Relaxed structures from a DFT study of these cases:
- a C vacancy with N in place of Si beside it near the interface of SiO2 on the polar faces of 4H-SiC
- a C vacancy near the interface of SiO2 on the polar faces of 4H-SiC

They can include metastable forms and reference structures, such as a clean host or a free molecule. Learned potentials proposed many of the starting structures, and made any amorphous part.

A periodic cell (C90H8NO63Si119, net moment 1 μB), relaxed in r2SCAN:
281
Lattice="11.0972 0 0 -0.4268 11.089 0 -0.8096 0.6209 25.9901" pbc="T T T"
C 4.052 4.628 0.51
C 4.921 1.626 0.646
C 3.161 7.618 0.631
C 7.948 1.034 0.738
C 0.961 5.294 0.733
C 6.148 6.855 0.705
C 8.264 9.02 0.704
C 10.838 0.104 0.763
C 1.873 2.375 0.759
C 10.001 3.044 0.786
C 7.021 3.882 0.782
C 9.172 6.059 0.819
C 0.17 8.28 0.805
C 5.293 9.806 0.784
C 2.305 10.552 0.757
Si 3.614 2.89 1.233
Si 2.744 5.846 1.175
Si 6.583 2.167 1.35
Si 5.728 5.123 1.3
Si 4.867 8.076 1.338
Si 1.882 8.81 1.343
Si 7.022 10.313 1.273
Si 1.445 0.653 1.377
Si 0.592 3.571 1.385
Si 8.725 4.31 1.394
Si -0.237 6.577 1.44
Si 7.842 7.314 1.358
Si 9.97 9.492 1.379
Si 4.022 11.034 1.36
Si 9.62 1.357 1.496
C 2.741 5.836 3.131
C 6.581 2.144 3.238
C 3.606 2.891 3.162
C 5.717 5.104 3.202
C 7.862 7.312 3.243
C 4.868 8.061 3.223
C 1.89 8.795 3.231
C 7.021 10.304 3.194
C 4.021 11.026 3.239
C 1.451 0.66 3.258
C 9.587 1.38 3.332
C 0.603 3.601 3.265
C 8.721 4.349 3.268
C -0.235 6.563 3.295
C 9.985 9.514 3.263
Si 3.168 1.169 3.85
Si 5.296 3.38 3.844
Si 2.325 4.119 3.82
Si 4.439 6.331 3.836
Si 6.579 8.566 3.846
Si 6.157 0.421 3.86
Si 0.193 1.888 3.924
Si 8.285 2.626 3.894
Si 10.429 4.836 3.9
Si 7.425 5.587 3.866
Si 1.485 7.062 3.856
Si 9.569 7.797 3.895
Si 3.592 9.293 3.862
Si 0.605 10.017 3.881
Si 8.712 10.745 3.905
C 3.163 1.163 5.749
C 5.296 3.374 5.746
C 2.324 4.121 5.728
C 4.449 6.331 5.749
C 6.152 0.41 5.753
C 0.18 1.891 5.8
C 8.281 2.627 5.776
C 10.423 4.841 5.781
C 7.429 5.59 5.762
C 1.482 7.061 5.755
C 9.572 7.801 5.779
C 6.578 8.566 5.751
C 3.591 9.285 5.752
C 0.606 10.019 5.776
C 8.708 10.752 5.789
Si 1.461 0.66 6.402
Si 9.557 1.393 6.404
Si 6.567 2.131 6.372
Si 3.59 2.884 6.37
Si 0.624 3.623 6.386
Si 8.708 4.353 6.395
Si 5.725 5.094 6.388
Si 2.754 5.832 6.393
Si -0.23 6.57 6.382
Si 7.852 7.325 6.376
Si 4.873 8.062 6.383
Si 1.893 8.786 6.393
Si 9.995 9.526 6.407
Si 7 10.284 6.413
Si 4.013 11.011 6.369
C 1.454 0.664 8.29
C 9.547 1.397 8.284
C 6.554 2.119 8.252
C 3.579 2.879 8.259
C 0.632 3.625 8.263
C 8.708 4.348 8.283
C 5.731 5.084 8.291
C 2.758 5.826 8.296
C -0.226 6.574 8.259
C 7.849 7.337 8.252
C 4.879 8.064 8.283
C 1.89 8.783 8.285
C 9.992 9.535 8.292
C 6.995 10.304 8.317
C 3.997 10.991 8.251
Si 9.146 6.114 8.844
Si 4.844 1.626 8.863
Si 1.891 2.391 8.924
Si 10.034 3.11 8.871
Si 6.982 3.8 8.904
Si 4.028 4.572 8.934
Si 1.047 5.34 8.922
Si 6.155 6.824 8.905
Si 3.181 7.556 8.927
Si 0.18 8.297 8.912
Si 8.273 9.061 8.917
Si 5.284 9.801 8.933
Si 2.303 10.514 8.911
Si -0.69 11.268 8.919
Si 7.831 0.961 8.966
C 10.078 3.114 10.73
C 9.15 6.139 10.693
C 1.888 2.385 10.826
C 7.031 3.675 10.801
C 4.062 4.489 10.84
C 1.06 5.342 10.833
C 6.159 6.811 10.797
C 3.196 7.547 10.833
C 0.177 8.302 10.803
C 8.252 9.104 10.811
C 5.257 9.886 10.837
C 2.285 10.526 10.797
C -0.71 11.284 10.81
C 7.802 1.121 10.932
Si 8.76 4.356 11.132
Si 1.433 0.669 11.42
Si 5.785 5.021 11.404
Si -0.255 6.566 11.416
Si 7.865 7.325 11.406
Si 1.892 8.794 11.43
Si 9.99 9.557 11.41
Si 9.583 1.47 11.486
N 6.863 2.259 11.526
Si 3.596 2.725 11.54
Si 0.623 3.626 11.476
Si 2.785 5.796 11.47
Si 4.888 8.092 11.478
Si 6.969 10.377 11.461
Si 3.918 11.145 11.499
C 8.779 4.376 12.851
C 6.697 2.224 13.123
C 1.485 0.684 13.283
C 5.835 5.098 13.261
C -0.268 6.552 13.319
C 7.906 7.295 13.301
C 1.888 8.808 13.303
C 10.017 9.575 13.278
C 7.025 10.305 13.339
C 0.585 3.634 13.427
C 2.802 5.858 13.37
C 4.929 8.07 13.418
C 4.025 11.002 13.417
C 9.607 1.475 13.45
C 3.594 2.916 13.494
Si 7.656 5.459 13.814
Si 6.193 0.493 13.867
Si 8.387 2.907 13.88
Si 5.385 3.413 13.872
Si 10.223 4.814 13.886
Si 4.573 6.303 13.921
Si 1.441 7.082 13.909
Si 9.605 7.832 13.862
Si 0.621 10.053 13.901
Si 8.737 10.805 13.939
Si 3.175 1.152 13.997
Si 0.244 1.885 14.018
Si 6.67 8.553 13.98
Si 3.569 9.233 14.037
Si 2.266 4.198 14.058
C 8.733 4.433 15.173
H 1.292 7.152 15.358
O 6.13 0.706 15.478
O 5.6 3.581 15.514
O 4.832 6.131 15.543
O 9.55 7.969 15.493
O 0.666 10.213 15.55
O 2.964 1.013 15.626
O 7.007 8.598 15.614
O 8.745 10.554 15.571
O 0.444 1.667 15.68
O 1.979 4.491 15.668
O 3.333 8.958 15.656
Si 8.511 9.043 16.142
Si 1.534 0.54 16.246
H 8.699 4.467 16.259
Si 5.236 4.85 16.467
Si 6.243 0.847 17.077
H 10.418 1.763 17.12
Si 2.447 5.12 17.093
O 2.516 6.734 17.094
Si 3.095 8.25 17.112
O 7.474 1.854 17.333
O 3.919 4.492 17.34
O 6.315 5.228 17.606
O 4.908 1.518 17.726
O 8.821 9.01 17.704
O 6.069 10.453 17.708
O 4.558 8.216 17.777
O 1.231 11.494 17.845
O 10.033 1.541 17.98
O 2.081 9.082 18.065
O 1.553 4.609 18.34
Si 8.631 2.185 18.408
O 8.77 3.805 18.547
Si 5.619 9.134 18.555
O 8.985 6.521 18.7
Si 8.425 8.031 18.924
Si 1.495 10.31 18.949
O 6.813 8.123 18.961
Si 4.565 2.252 19.138
Si 5.899 5.065 19.206
O 2.996 2.613 19.288
O 5.484 3.525 19.434
Si 8.722 5.122 19.491
H 4.847 5.99 19.617
Si 1.897 3.725 19.666
O 0.09 10.018 19.68
O 8.165 1.472 19.788
O 4.954 9.646 19.921
O 7.231 5.287 20.102
O 0.523 3.044 20.192
O 2.55 10.648 20.153
O 4.977 1.203 20.286
O 9.041 8.626 20.282
Si 4.1 10.792 20.646
O 9.796 4.915 20.675
Si -0.999 9.713 20.835
O 2.448 4.666 20.897
Si 8.677 1.191 21.29
Si -0.517 3.638 21.301
O 9.272 11.018 21.324
O 9.525 2.507 21.731
O 1.052 6.714 21.763
O -0.244 9.034 22.098
O 7.362 0.951 22.226
Si 1.657 5.266 22.187
O 4.547 10.67 22.199
O 0.415 4.236 22.507
Si 0.185 7.643 22.77
Si 5.629 11.528 23.067
O 9.958 6.796 23.21
O 2.531 5.529 23.523
O 5.208 1.564 23.829
O 8.825 4.457 24.104
O 1.129 7.916 24.063
O 4.093 3.696 24.225
O 9.752 2.025 24.319
O 5.08 5.982 24.321
O 3.928 8.173 24.275
O 6.668 8.241 24.284
O 2.383 10.111 24.337
O 8.702 10.366 24.337
O 6.156 10.651 24.306
O -0.01 11.233 24.334
O 2.611 1.577 24.367
Si 9.582 5.875 24.478
Si 3.675 5.174 24.617
Si 4.065 2.199 24.75
Si 5.314 7.506 24.828
Si 2.434 8.556 24.773
Si 7.307 9.665 24.84
Si 1.49 11.312 24.904
Si 9.622 11.619 24.889
Si 8.787 3.117 25.048
O 7.432 2.137 25.328
O -0.102 5.66 25.292
O 8.538 6.759 25.36
H 0.98 3.008 25.654
H 6.243 4.493 25.677
H -0.663 8.853 25.7
H 4.453 10.435 25.681

A periodic cell (C90H8NO63Si119, net moment 1 μB), relaxed in r2SCAN:
281
Lattice="11.0972 0 0 -0.4268 11.089 0 -0.8096 0.6209 25.9901" pbc="T T T"
C 4.081 4.612 0.499
C 4.95 1.613 0.641
C 3.191 7.601 0.618
C 10.872 0.088 0.748
C 7.982 1.017 0.723
C 1.909 2.358 0.749
C 0.995 5.28 0.719
C 6.178 6.838 0.689
C 8.294 9.004 0.686
C 2.339 10.535 0.749
C 10.037 3.029 0.772
C 7.055 3.867 0.765
C 9.205 6.045 0.806
C 0.205 8.266 0.789
C 5.325 9.791 0.775
Si 3.648 2.876 1.23
Si 2.778 5.83 1.166
Si 6.617 2.152 1.335
Si 5.76 5.105 1.286
Si 7.874 7.298 1.341
Si 4.899 8.058 1.324
Si 1.917 8.794 1.333
Si 7.054 10.297 1.26
Si 1.481 0.637 1.366
Si 0.63 3.556 1.37
Si 8.76 4.295 1.379
Si -0.202 6.564 1.425
Si 10.004 9.475 1.361
Si 4.055 11.018 1.353
Si 9.656 1.341 1.48
C 2.781 5.818 3.124
C 1.494 0.643 3.246
C 6.62 2.129 3.223
C 3.648 2.874 3.158
C 0.649 3.586 3.248
C 5.755 5.085 3.189
C 7.9 7.295 3.224
C 4.904 8.041 3.21
C 1.931 8.779 3.222
C 10.025 9.496 3.244
C 7.058 10.288 3.181
C 4.061 11.01 3.233
C 9.629 1.364 3.314
C 8.763 4.335 3.251
C -0.192 6.55 3.278
Si 3.21 1.153 3.845
Si 5.339 3.363 3.841
Si 2.37 4.101 3.816
Si 7.463 5.57 3.848
Si 4.481 6.311 3.83
Si 1.527 7.046 3.846
Si 6.615 8.546 3.827
Si 6.198 0.409 3.852
Si 0.238 1.873 3.903
Si 8.326 2.61 3.874
Si 10.477 4.821 3.876
Si 9.607 7.78 3.878
Si 3.634 9.276 3.855
Si 0.644 10 3.868
Si 8.752 10.726 3.883
C 6.2 0.403 5.749
C 3.211 1.146 5.747
C 5.346 3.355 5.748
C 2.379 4.098 5.73
C 7.472 5.57 5.742
C 4.497 6.306 5.748
C 1.532 7.044 5.744
C 6.614 8.54 5.726
C 3.638 9.268 5.748
C 0.233 1.875 5.775
C 8.333 2.613 5.75
C 10.484 4.829 5.75
C 9.611 7.782 5.762
C 0.648 10.003 5.765
C 8.75 10.732 5.762
Si 8.768 4.342 6.348
Si 1.507 0.645 6.39
Si 9.612 1.375 6.361
Si 6.628 2.129 6.381
Si 3.646 2.861 6.384
Si 0.675 3.605 6.37
Si 5.778 5.069 6.399
Si 2.802 5.812 6.392
Si -0.181 6.556 6.359
Si 7.887 7.304 6.361
Si 4.917 8.036 6.381
Si 1.938 8.771 6.383
Si 10.033 9.508 6.388
Si 7.039 10.253 6.378
Si 4.064 10.995 6.363
C 9.615 1.376 8.227
C 8.811 4.356 8.206
C -0.171 6.571 8.235
C 7.876 7.311 8.236
C 4.052 10.976 8.248
C 1.499 0.65 8.28
C 6.649 2.133 8.277
C 3.648 2.847 8.296
C 0.688 3.605 8.251
C 5.79 5.055 8.31
C 2.807 5.802 8.297
C 4.917 8.031 8.285
C 1.934 8.773 8.276
C 10.025 9.517 8.273
C 7.031 10.254 8.264
Si 10.079 3.093 8.824
Si 9.203 6.118 8.804
Si 7.916 0.885 8.869
Si 4.94 1.595 8.876
Si 1.939 2.374 8.93
Si 1.086 5.326 8.907
Si 6.186 6.785 8.937
Si 3.213 7.537 8.925
Si 0.218 8.291 8.892
Si 8.303 9.028 8.896
Si 5.323 9.765 8.918
Si 2.345 10.504 8.9
Si -0.648 11.25 8.892
Si 7.135 3.851 8.966
Si 4.084 4.553 8.957
C 9.162 6.143 10.65
C 10.012 3.109 10.686
C 7.858 0.953 10.793
C 1.873 2.388 10.839
C 1.056 5.335 10.816
C 6.157 6.744 10.836
C 3.189 7.539 10.834
C 0.183 8.303 10.782
C 8.255 9.064 10.794
C 5.266 9.832 10.825
C 2.293 10.527 10.789
C -0.702 11.271 10.787
C 4.06 4.487 10.867
N 7.014 2.134 10.998
Si 8.624 4.372 10.951
Si 1.428 0.664 11.412
Si 9.573 1.44 11.437
Si 0.575 3.626 11.444
Si -0.266 6.568 11.374
Si 7.856 7.297 11.39
Si 1.887 8.794 11.42
Si 9.981 9.543 11.391
Si 6.969 10.31 11.449
Si 2.775 5.798 11.476
Si 4.887 8.043 11.484
Si 3.94 11.114 11.459
Si 3.558 2.797 11.611
Si 5.79 4.844 11.552
C 6.473 2.701 11.989
C 8.563 4.353 12.716
C 1.425 0.69 13.274
C -0.336 6.55 13.27
C 7.858 7.298 13.289
C 1.836 8.815 13.294
C 9.969 9.576 13.262
C 6.966 10.316 13.335
C 9.52 1.482 13.416
C 0.495 3.647 13.392
C 5.736 5.116 13.407
C 2.737 5.87 13.381
C 4.875 8.084 13.425
C 3.968 11.026 13.395
C 6.509 2.277 13.458
C 3.5 2.949 13.574
Si 10.109 4.814 13.741
Si 7.567 5.474 13.801
Si 9.55 7.833 13.847
Si 8.296 2.923 13.865
Si 1.37 7.087 13.888
Si 0.565 10.059 13.894
Si 8.678 10.802 13.927
Si 6.111 0.473 13.95
Si 3.103 1.162 14.005
Si 0.167 1.895 13.988
Si 4.488 6.346 13.981
Si 6.618 8.556 13.972
Si 3.512 9.247 14.031
Si 5.244 3.474 14.133
Si 2.163 4.227 14.085
C 8.708 4.445 15.067
H 1.196 7.167 15.332
O 9.504 7.967 15.481
O 0.595 10.222 15.545
O 6.006 0.512 15.569
O 2.9 0.996 15.631
O 0.377 1.683 15.649
O 4.68 6.244 15.623
O 6.953 8.587 15.604
O 8.695 10.543 15.561
O 1.894 4.534 15.7
O 3.275 8.98 15.653
O 5.408 3.692 15.754
Si 8.453 9.031 16.136
Si 1.455 0.553 16.239
H 8.761 4.491 16.152
Si 5.082 5.023 16.622
Si 6.171 0.782 17.141
H 10.354 1.819 17.087
Si 2.284 5.202 17.137
O 2.317 6.82 17.118
Si 3.019 8.289 17.116
O 7.401 1.812 17.322
O 3.77 4.685 17.499
O 6.183 5.401 17.735
O 8.714 8.982 17.705
O 1.558 0.453 17.843
O 4.838 1.473 17.765
O 4.483 8.192 17.787
O 6.027 10.423 17.826
O 9.972 1.587 17.945
O 2.065 9.178 18.073
Si 8.557 2.191 18.386
O 1.391 4.624 18.358
O 8.653 3.815 18.518
Si 5.52 9.099 18.62
O 8.889 6.514 18.718
Si 8.336 8.024 18.949
Si 1.426 10.373 18.956
O 6.724 8.112 19.053
Si 4.504 2.254 19.15
O 2.936 2.634 19.248
Si 5.829 5.09 19.327
O 5.434 3.527 19.409
Si 8.655 5.106 19.5
Si 1.825 3.724 19.654
O 0.02 10.024 19.656
O 8.133 1.473 19.776
H 4.789 5.964 19.862
O 4.786 9.614 19.949
O 0.487 3.001 20.214
O 7.193 5.251 20.186
O 2.446 10.727 20.188
O 4.907 1.22 20.318
O 8.989 8.626 20.286
O 9.774 4.892 20.64
Si 4.006 10.812 20.675
Si 10.054 9.71 20.829
O 2.406 4.655 20.879
Si 8.643 1.189 21.279
Si -0.553 3.627 21.304
O 9.24 11.02 21.323
O 9.475 2.51 21.737
O 1.055 6.717 21.752
O -0.261 9.032 22.077
O 7.326 0.936 22.203
Si 1.637 5.26 22.179
O 4.493 10.681 22.217
O 0.381 4.246 22.501
Si 0.19 7.649 22.756
Si 5.612 11.511 23.065
O 9.972 6.792 23.201
O 2.531 5.51 23.508
O 5.233 1.555 23.854
O 1.145 7.927 24.042
O 8.856 4.444 24.093
O 4.097 3.682 24.209
O 9.798 2.014 24.306
O 5.091 5.964 24.301
O 3.951 8.155 24.259
O 6.695 8.218 24.269
O 2.42 10.101 24.331
O 8.717 10.363 24.319
O 6.164 10.617 24.281
O 0.018 11.201 24.325
O 2.627 1.565 24.362
Si 9.612 5.862 24.466
Si 3.684 5.161 24.599
Si 4.077 2.191 24.752
Si 5.338 7.487 24.811
Si 2.459 8.544 24.759
Si 7.327 9.649 24.821
Si 1.517 11.295 24.897
Si 9.652 11.604 24.874
Si 8.825 3.102 25.035
O 7.476 2.114 25.313
O -0.068 5.653 25.276
O 8.569 6.746 25.349
H 1.024 2.991 25.644
H 6.276 4.478 25.661
H -0.621 8.839 25.684
H 4.481 10.42 25.672

A periodic cell (C90H8NO63Si119, charge +1), relaxed in r2SCAN:
281
Lattice="11.0972 0 0 -0.4268 11.089 0 -0.8096 0.6209 25.9901" pbc="T T T"
C 4.048 4.624 0.512
C 3.156 7.615 0.635
C 7.944 1.032 0.743
C 4.918 1.622 0.651
C 0.957 5.292 0.735
C 6.143 6.853 0.71
C 8.259 9.018 0.708
C 10.833 0.103 0.768
C 1.869 2.373 0.765
C 9.996 3.041 0.792
C 7.016 3.879 0.788
C 9.168 6.056 0.823
C 0.166 8.279 0.81
C 5.288 9.804 0.79
C 2.301 10.55 0.762
Si 3.611 2.887 1.232
Si 2.74 5.843 1.172
Si 5.722 5.12 1.3
Si 4.862 8.073 1.338
Si 1.88 8.808 1.343
Si 7.017 10.311 1.272
Si 1.441 0.651 1.379
Si 6.578 2.164 1.352
Si 0.588 3.569 1.386
Si 8.721 4.306 1.396
Si -0.241 6.575 1.44
Si 7.838 7.312 1.357
Si 9.965 9.49 1.379
Si 4.017 11.032 1.361
Si 9.616 1.355 1.498
C 2.736 5.832 3.136
C 6.574 2.141 3.246
C 3.602 2.887 3.169
C 5.712 5.1 3.207
C 7.858 7.309 3.246
C 4.862 8.06 3.229
C 1.886 8.793 3.237
C 7.016 10.302 3.2
C 4.016 11.024 3.247
C 1.447 0.658 3.265
C 9.58 1.379 3.34
C 0.599 3.599 3.271
C 8.716 4.345 3.275
C -0.239 6.56 3.298
C 9.98 9.512 3.266
Si 5.291 3.377 3.845
Si 2.321 4.115 3.82
Si 4.434 6.328 3.833
Si 6.575 8.563 3.845
Si 6.152 0.418 3.862
Si 3.163 1.167 3.851
Si 0.187 1.885 3.924
Si 8.276 2.622 3.9
Si 10.424 4.833 3.899
Si 7.42 5.584 3.864
Si 1.479 7.059 3.854
Si 9.564 7.794 3.893
Si 3.588 9.293 3.864
Si 0.599 10.014 3.88
Si 8.707 10.742 3.904
C 2.321 4.115 5.742
C 6.146 0.407 5.766
C 3.158 1.16 5.761
C 0.172 1.888 5.806
C 8.267 2.622 5.795
C 5.29 3.37 5.759
C 10.417 4.838 5.785
C 7.424 5.587 5.765
C 4.444 6.327 5.75
C 1.476 7.058 5.755
C 9.567 7.798 5.78
C 6.574 8.563 5.754
C 3.587 9.287 5.767
C 0.601 10.017 5.779
C 8.704 10.749 5.793
Si 1.452 0.656 6.4
Si 9.55 1.387 6.406
Si 6.554 2.126 6.383
Si 3.587 2.88 6.371
Si 0.615 3.619 6.385
Si 8.702 4.352 6.397
Si 5.722 5.094 6.385
Si 2.747 5.832 6.388
Si -0.236 6.567 6.379
Si 7.849 7.322 6.374
Si 4.871 8.056 6.378
Si 1.885 8.782 6.389
Si 9.99 9.522 6.405
Si 6.999 10.278 6.412
Si 4.01 11.012 6.372
C 1.445 0.661 8.293
C 9.538 1.393 8.29
C 6.528 2.108 8.301
C 3.576 2.876 8.293
C 0.623 3.624 8.266
C 8.7 4.343 8.289
C 5.728 5.083 8.291
C 2.749 5.829 8.292
C -0.231 6.571 8.26
C 7.847 7.333 8.253
C 4.875 8.055 8.279
C 1.884 8.779 8.284
C 9.99 9.531 8.293
C 6.995 10.298 8.32
C 3.995 10.994 8.29
Si 9.142 6.111 8.846
Si 4.819 1.622 8.863
Si 1.869 2.389 8.92
Si 10.025 3.106 8.873
Si 6.978 3.804 8.915
Si 4.024 4.597 8.923
Si 1.039 5.341 8.921
Si 6.158 6.821 8.902
Si 3.177 7.556 8.922
Si 0.173 8.292 8.91
Si 8.276 9.054 8.917
Si 5.295 9.777 8.924
Si 2.284 10.503 8.908
Si -0.699 11.263 8.919
Si 7.831 0.949 8.979
C 10.072 3.108 10.733
C 9.149 6.134 10.695
C 1.883 2.389 10.822
C 7.029 3.671 10.809
C 4.056 4.549 10.826
C 1.056 5.344 10.833
C 6.169 6.801 10.795
C 3.195 7.555 10.83
C 0.175 8.298 10.803
C 8.261 9.099 10.812
C 5.286 9.827 10.826
C 2.281 10.516 10.793
C -0.705 11.283 10.81
C 7.802 1.112 10.939
Si 8.759 4.355 11.139
Si 1.432 0.668 11.422
Si 5.796 5.029 11.408
Si -0.261 6.564 11.419
Si 7.871 7.322 11.41
Si 1.881 8.782 11.431
Si 9.994 9.555 11.415
Si 9.585 1.465 11.495
N 6.87 2.256 11.536
Si 3.548 2.867 11.495
Si 0.608 3.633 11.48
Si 2.77 5.826 11.47
Si 4.899 8.056 11.48
Si 6.986 10.363 11.468
Si 3.949 10.989 11.461
C 8.784 4.375 12.857
C 6.711 2.224 13.125
C 1.486 0.682 13.274
C 5.84 5.098 13.259
C -0.266 6.551 13.32
C 7.909 7.292 13.302
C 1.889 8.806 13.301
C 10.021 9.573 13.28
C 7.03 10.3 13.34
C 3.614 2.903 13.425
C 0.588 3.634 13.425
C 2.804 5.862 13.368
C 4.934 8.066 13.416
C 4.036 11.015 13.361
C 9.613 1.473 13.456
Si 7.662 5.458 13.82
Si 6.206 0.496 13.861
Si 8.396 2.906 13.89
Si 5.399 3.41 13.861
Si 10.225 4.816 13.893
Si 4.578 6.3 13.927
Si 1.439 7.082 13.916
Si 9.608 7.832 13.868
Si 0.624 10.052 13.902
Si 8.743 10.802 13.947
Si 3.175 1.148 13.963
Si 0.249 1.884 14.022
Si 2.267 4.202 14.045
Si 6.677 8.549 13.987
Si 3.57 9.222 14.029
C 8.736 4.431 15.18
H 1.287 7.153 15.363
O 6.103 0.689 15.468
O 5.575 3.569 15.5
O 4.844 6.125 15.542
O 9.555 7.968 15.495
O 0.683 10.219 15.545
O 2.984 1.018 15.59
O 7.012 8.593 15.614
O 3.345 8.969 15.645
O 8.748 10.55 15.574
O 0.467 1.672 15.676
O 2.018 4.467 15.656
Si 1.559 0.545 16.241
Si 8.515 9.04 16.152
H 8.703 4.466 16.266
Si 5.243 4.841 16.469
Si 6.242 0.834 17.074
H 10.431 1.773 17.134
Si 2.459 5.115 17.091
O 2.525 6.729 17.064
Si 3.102 8.248 17.106
O 7.479 1.839 17.311
O 3.93 4.493 17.345
O 6.332 5.21 17.596
O 4.91 1.505 17.722
O 8.828 9.005 17.708
O 6.076 10.438 17.694
O 4.564 8.21 17.766
O 1.263 11.495 17.835
O 10.03 1.52 17.976
O 2.081 9.077 18.05
O 1.557 4.604 18.327
Si 8.629 2.172 18.401
O 8.773 3.792 18.53
Si 5.627 9.124 18.552
O 8.992 6.509 18.685
Si 8.433 8.016 18.925
Si 1.502 10.304 18.945
O 6.819 8.111 18.953
Si 4.571 2.242 19.137
Si 5.913 5.051 19.201
O 3.004 2.614 19.277
O 5.5 3.51 19.422
Si 8.733 5.108 19.479
H 4.859 5.977 19.602
Si 1.902 3.721 19.661
O 0.09 10.018 19.666
O 8.155 1.462 19.779
O 4.961 9.64 19.912
O 7.243 5.275 20.094
O 2.556 10.632 20.148
O 0.53 3.032 20.181
O 4.977 1.193 20.285
O 9.053 8.608 20.279
Si 4.106 10.78 20.644
O 9.808 4.902 20.66
Si -0.994 9.707 20.827
O 2.448 4.667 20.888
Si 8.675 1.181 21.281
Si -0.511 3.624 21.292
O 9.267 11.006 21.31
O 9.528 2.495 21.72
O 1.05 6.708 21.763
O -0.235 9.033 22.09
O 7.362 0.944 22.223
Si 1.656 5.259 22.182
O 4.552 10.658 22.197
O 0.418 4.224 22.499
Si 0.185 7.64 22.767
Si 5.63 11.521 23.065
O 9.957 6.796 23.212
O 2.53 5.519 23.52
O 5.203 1.554 23.827
O 8.82 4.457 24.108
O 1.127 7.913 24.064
O 4.1 3.692 24.233
O 9.744 2.023 24.321
O 5.078 5.979 24.327
O 3.926 8.172 24.279
O 6.667 8.237 24.291
O 2.381 10.111 24.343
O 8.701 10.361 24.342
O 6.155 10.65 24.309
O -0.014 11.232 24.339
O 2.606 1.579 24.375
Si 9.579 5.874 24.478
Si 3.673 5.17 24.614
Si 4.065 2.193 24.749
Si 5.311 7.504 24.829
Si 2.431 8.554 24.772
Si 7.305 9.662 24.841
Si 1.487 11.312 24.906
Si 9.618 11.618 24.89
Si 8.78 3.116 25.049
O 7.425 2.137 25.335
O -0.106 5.654 25.296
O 8.538 6.758 25.365
H 0.977 3.006 25.659
H 6.238 4.489 25.683
H -0.664 8.851 25.705
H 4.448 10.434 25.686
